Relaxed structures: I41/a BaMoO4(101) on P63mc CdSe(10-10)

3 cells of BaMoO4(101) on 4 of CdSe(10-10), with [13-1] along [2-42-3]; the film is strained by +3.3% and +2.1% in the plane and −2.4% along its normal. The learned potential PET-MAD placed the film on the substrate, for up to three pairs of terminations. DFT then relaxed up to 6 Å on each side of the interface, with the rest of the substrate held and the rest of the film rigid, and the same atoms of each slab alone.

The interface (24 Ba, 48 Cd, 24 Mo, 96 O and 48 Se atoms), relaxed in r2SCAN+rVV10:
240
Lattice="8.6569 7.0487 0 -8.6569 7.0487 0 0 0 56" pbc="T T F"
Se -2.165 4.154 7.555
Se 2.163 4.154 7.555
Se -2.165 11.203 7.555
Se 2.163 11.203 7.555
Cd -6.49 6.536 8.392
Cd -2.161 6.535 8.392
Cd 2.167 6.535 8.392
Cd 6.496 6.535 8.392
Cd -4.328 3.524 8.903
Cd 0 3.524 8.903
Cd 4.329 3.524 8.903
Cd 0 10.572 8.903
Se 0.001 0.805 9.023
Se -4.327 7.853 9.023
Se 0.001 7.853 9.023
Se 4.329 7.853 9.023
Se -4.329 4.354 11.457
Se -0.001 4.354 11.457
Se 4.328 4.354 11.457
Cd -4.328 7.003 11.542
Cd 0.001 7.003 11.542
Cd 4.329 7.003 11.542
Se -0.001 11.402 11.457
Cd 0.001 14.052 11.542
Cd -2.164 3.523 12.735
Cd 2.164 3.523 12.735
Se -6.493 7.919 12.735
Se -2.164 7.919 12.735
Se 2.164 7.919 12.735
Se 6.493 7.919 12.735
Cd -2.164 10.571 12.735
Cd 2.164 10.571 12.735
Se -2.164 4.394 15.234
Se 2.164 4.394 15.234
Cd -6.493 7.047 15.234
Cd -2.164 7.047 15.234
Cd 2.164 7.047 15.234
Cd 6.493 7.047 15.234
Se -2.164 11.443 15.234
Se 2.164 11.443 15.234
Se 0 0.87 16.483
Cd 0 3.523 16.483
Se -4.329 7.919 16.483
Se 0 7.919 16.483
Se 4.329 7.919 16.483
Cd -4.329 10.571 16.483
Cd 0 10.571 16.483
Cd 4.329 10.571 16.483
Se -4.329 4.394 18.982
Se 0 4.394 18.982
Se 4.328 4.394 18.982
Cd -4.329 7.047 18.982
Cd 0 7.047 18.982
Cd 4.329 7.047 18.982
Se 0 11.443 18.982
Cd 0 14.096 18.982
Cd -2.164 3.523 20.232
Cd 2.164 3.523 20.232
Se -6.493 7.919 20.232
Se -2.164 7.919 20.232
Se 2.164 7.919 20.232
Se 6.493 7.919 20.232
Cd -2.164 10.571 20.232
Cd 2.164 10.571 20.232
Se -2.164 4.394 22.731
Se 2.164 4.394 22.731
Cd -6.493 7.047 22.731
Cd -2.164 7.047 22.731
Cd 2.164 7.047 22.731
Cd 6.493 7.047 22.731
Se -2.164 11.443 22.731
Se 2.164 11.443 22.731
Se 0.006 0.871 23.935
Se 4.318 7.939 23.903
Se -4.319 7.98 23.902
Se -0.005 7.996 23.878
Cd -4.339 3.543 23.972
Cd 0.017 3.523 23.992
Cd 4.322 3.584 24.065
Cd 0.002 10.654 24.055
Cd 4.264 6.914 26.322
Cd -0.031 7.142 26.328
Se -4.345 4.498 26.443
Cd -4.267 7.231 26.401
Cd 0.048 14.044 26.416
Se 0.078 4.436 26.5
Se 0.092 11.363 26.624
Se 4.329 4.263 26.663
Cd -2.157 3.301 27.138
Se 6.443 7.827 27.444
Cd 2.322 10.249 27.61
Se 2.173 7.667 27.69
Se -6.487 7.825 27.678
Cd -2.082 10.253 27.652
Se -2.11 7.653 27.848
Cd 2.111 3.364 27.891
O 3.358 10.658 29.643
O 1.089 3.723 29.9
O -2.072 10.784 29.87
Ba -5.236 6.288 30.202
Ba 0.337 6.375 30.164
O -0.834 1.56 30.322
Ba 6.17 6.385 30.283
O -3.985 8.663 30.486
O -1.928 5.071 30.819
O 3.881 5.078 30.784
O 1.635 8.636 30.809
O 1.058 12.245 30.821
Mo 0.519 2.401 31.018
Mo -2.55 9.483 31.04
Mo 3.145 9.492 31.003
O 4.519 8.38 31.142
O -6.834 8.299 31.332
O -1.242 8.319 31.291
O 1.918 6.412 32.324
O 7.773 6.568 32.341
Mo 3.394 5.437 32.428
O -3.784 6.496 32.369
Mo -2.341 5.469 32.48
O 2.967 10.332 32.541
Mo 0.551 12.569 32.464
O -0.04 3.052 32.57
O -2.959 10.162 32.62
O 4.804 6.209 33.215
O -0.008 11.076 33.242
O 2.893 3.978 33.298
O -6.717 6.194 33.349
O -0.913 6.189 33.26
O -2.846 4.02 33.356
Ba 0.599 8.501 33.544
Ba -5.157 8.487 33.6
Ba 6.38 8.513 33.599
Ba -5.105 4.426 34.857
Ba 0.666 4.426 34.857
Ba -2.219 11.475 34.857
O -3.512 6.714 35.066
O 2.259 6.714 35.066
O 8.03 6.714 35.066
O 1.331 1.774 35.308
O -1.554 8.822 35.308
O 4.217 8.822 35.308
O -1.535 2.901 35.778
O -4.421 9.95 35.778
O 1.35 9.95 35.778
Mo -7.982 7.363 36.082
Mo -2.21 7.363 36.082
Mo 3.561 7.363 36.082
O -6.683 6.176 36.326
O -0.912 6.176 36.326
O 4.859 6.176 36.326
O -3.517 4.478 37.123
O 2.255 4.478 37.123
O -0.631 11.527 37.123
Mo -2.223 3.286 37.367
Mo 3.548 3.286 37.367
Mo 0.663 10.335 37.367
O -0.015 0.699 37.67
O -2.9 7.748 37.67
O 2.871 7.748 37.67
O -5.77 8.876 38.137
O 0.001 8.876 38.137
O 5.772 8.876 38.137
O -0.916 3.93 38.38
O -3.802 10.978 38.38
O 1.969 10.978 38.38
Ba -5.102 6.222 38.594
Ba 0.67 6.222 38.594
Ba 6.441 6.222 38.594
Ba 0.666 2.117 39.842
Ba -2.219 9.166 39.842
Ba 3.552 9.166 39.842
O -3.512 4.405 40.052
O 2.259 4.405 40.052
O -0.627 11.453 40.052
O -7.326 6.513 40.293
O -1.554 6.513 40.293
O 4.217 6.513 40.293
O -4.421 7.641 40.763
O 1.35 7.641 40.763
O 7.122 7.641 40.763
Mo -2.21 5.054 41.067
Mo 3.561 5.054 41.067
Mo 0.675 12.103 41.067
O -0.912 3.866 41.311
O -3.798 10.915 41.311
O 1.974 10.915 41.311
O 2.255 2.169 42.108
O -0.631 9.218 42.108
O 5.14 9.218 42.108
Mo -5.109 8.026 42.352
Mo 0.663 8.026 42.352
Mo 6.434 8.026 42.352
O -2.9 5.439 42.655
O 2.871 5.439 42.655
O -0.015 12.487 42.655
O -5.77 6.567 43.122
O 0.001 6.567 43.122
O 5.772 6.567 43.122
O -0.916 1.62 43.366
O -3.802 8.669 43.366
O 1.969 8.669 43.366
Ba 0.67 3.913 43.579
Ba -2.216 10.962 43.579
Ba 3.555 10.961 43.579
Ba -7.954 6.822 44.827
Ba -2.183 6.822 44.827
Ba 3.589 6.822 44.827
O 2.216 2.122 45.122
O -0.67 9.171 45.122
O 5.101 9.171 45.122
O -1.539 4.217 45.266
O 4.232 4.217 45.266
O 1.346 11.266 45.266
O -4.36 5.462 45.822
O 1.411 5.462 45.822
O -1.475 12.511 45.822
Mo -2.156 2.742 46.034
Mo -5.042 9.79 46.034
Mo 0.729 9.79 46.034
O -0.778 1.616 46.168
O -3.663 8.665 46.168
O 2.108 8.665 46.168
O -6.507 6.865 47.208
O -0.735 6.865 47.208
O 5.036 6.865 47.208
Mo -5.055 5.831 47.423
Mo 0.716 5.831 47.423
Mo 6.488 5.831 47.423
O -2.712 2.992 47.673
O 3.059 2.992 47.673
O 0.173 10.041 47.673
O 0.265 4.326 48.212
O -2.621 11.375 48.212
O 3.151 11.375 48.212
Ba 0.71 1.756 48.268
Ba -2.176 8.805 48.268
Ba 3.596 8.805 48.268
O -3.903 6.716 48.41
O 1.869 6.716 48.41
O 7.64 6.716 48.41

The strained slab of I41/a BaMoO4(101) alone (24 Ba, 24 Mo and 96 O atoms), relaxed in r2SCAN+rVV10:
144
Lattice="8.6569 7.0487 0 -8.6569 7.0487 0 0 0 32" pbc="T T F"
O -0.548 1.607 6.817
O -3.433 8.656 6.817
O 2.338 8.656 6.817
O -4.71 3.991 6.999
O 1.061 3.99 7
Ba -5.152 6.56 6.966
Ba 0.619 6.56 6.967
Ba 6.389 6.56 6.968
O -1.825 11.039 7
O 4.039 5.323 7.55
O -1.73 5.322 7.551
O 1.156 12.371 7.551
Mo 0.609 2.491 7.803
Mo -2.276 9.54 7.803
Mo 3.495 9.54 7.803
O -6.597 8.507 8.026
O -0.825 8.508 8.026
O 4.946 8.508 8.026
O -3.654 6.717 9.054
O 2.117 6.716 9.054
O 7.89 6.717 9.054
Mo -2.28 5.587 9.189
Mo 3.491 5.586 9.189
Mo 0.606 12.635 9.189
O -0.084 2.874 9.401
O -2.97 9.922 9.401
O 2.801 9.924 9.401
O -2.901 4.11 9.951
O 2.87 4.11 9.951
O -0.016 11.159 9.951
O -6.644 6.206 10.092
O -0.873 6.206 10.092
O 4.899 6.205 10.09
Ba -5.141 8.555 10.395
Ba 0.63 8.555 10.395
Ba 6.402 8.555 10.395
Ba -5.104 4.42 11.64
Ba 0.667 4.42 11.64
Ba -2.218 11.469 11.64
O -3.511 6.708 11.85
O 2.26 6.708 11.85
O 8.031 6.708 11.85
O 1.332 1.768 12.092
O -1.554 8.816 12.092
O 4.218 8.816 12.092
O -1.534 2.895 12.561
O -4.42 9.944 12.561
O 1.351 9.944 12.561
Mo -7.981 7.357 12.866
Mo -2.209 7.357 12.866
Mo 3.562 7.357 12.866
O -6.682 6.169 13.11
O -0.911 6.169 13.11
O 4.86 6.169 13.11
O -3.515 4.472 13.906
O 2.256 4.472 13.906
O -0.63 11.521 13.906
Mo -2.222 3.28 14.151
Mo 3.549 3.28 14.151
Mo 0.664 10.329 14.151
O -0.014 0.693 14.454
O -2.899 7.742 14.454
O 2.872 7.742 14.454
O -5.769 8.87 14.921
O 0.002 8.87 14.921
O 5.773 8.87 14.921
O -0.915 3.923 15.164
O -3.801 10.972 15.164
O 1.97 10.972 15.164
Ba -5.101 6.216 15.378
Ba 0.671 6.216 15.378
Ba 6.442 6.216 15.378
Ba 0.667 2.111 16.626
Ba -2.218 9.159 16.626
Ba 3.553 9.159 16.626
O -3.511 4.398 16.835
O 2.26 4.398 16.835
O -0.626 11.447 16.835
O -7.325 6.507 17.077
O -1.554 6.507 17.077
O 4.218 6.507 17.077
O -4.42 7.635 17.547
O 1.351 7.635 17.547
O 7.123 7.635 17.547
Mo -2.209 5.048 17.851
Mo 3.562 5.048 17.851
Mo 0.676 12.096 17.851
O -0.911 3.86 18.095
O -3.797 10.909 18.095
O 1.975 10.909 18.095
O 2.256 2.163 18.892
O -0.63 9.211 18.892
O 5.141 9.211 18.892
Mo -5.108 8.02 19.136
Mo 0.664 8.02 19.136
Mo 6.435 8.02 19.136
O -2.899 5.432 19.439
O 2.872 5.432 19.439
O -0.014 12.481 19.439
O -5.769 6.561 19.906
O 0.002 6.561 19.906
O 5.773 6.561 19.906
O -0.915 1.614 20.149
O -3.801 8.663 20.149
O 1.97 8.663 20.149
Ba 0.671 3.907 20.363
Ba -2.215 10.955 20.363
Ba 3.556 10.955 20.363
Ba -7.953 6.816 21.611
Ba -2.182 6.816 21.611
Ba 3.59 6.816 21.611
O 2.217 2.115 21.906
O -0.669 9.164 21.906
O 5.102 9.164 21.906
O -1.538 4.211 22.05
O 4.233 4.211 22.05
O 1.347 11.259 22.05
O -4.359 5.456 22.606
O 1.412 5.456 22.606
O -1.474 12.505 22.606
Mo -2.155 2.735 22.818
Mo -5.041 9.784 22.818
Mo 0.73 9.784 22.818
O -0.777 1.61 22.951
O -3.662 8.658 22.951
O 2.109 8.658 22.951
O -6.506 6.859 23.992
O -0.734 6.859 23.992
O 5.037 6.859 23.992
Mo -5.054 5.825 24.207
Mo 0.718 5.825 24.207
Mo 6.489 5.825 24.207
O -2.711 2.986 24.457
O 3.06 2.986 24.457
O 0.174 10.034 24.457
O 0.266 4.32 24.996
O -2.62 11.368 24.996
O 3.152 11.368 24.996
Ba 0.711 1.75 25.052
Ba -2.175 8.799 25.052
Ba 3.597 8.799 25.052
O -3.902 6.71 25.194
O 1.87 6.71 25.194
O 7.641 6.71 25.194
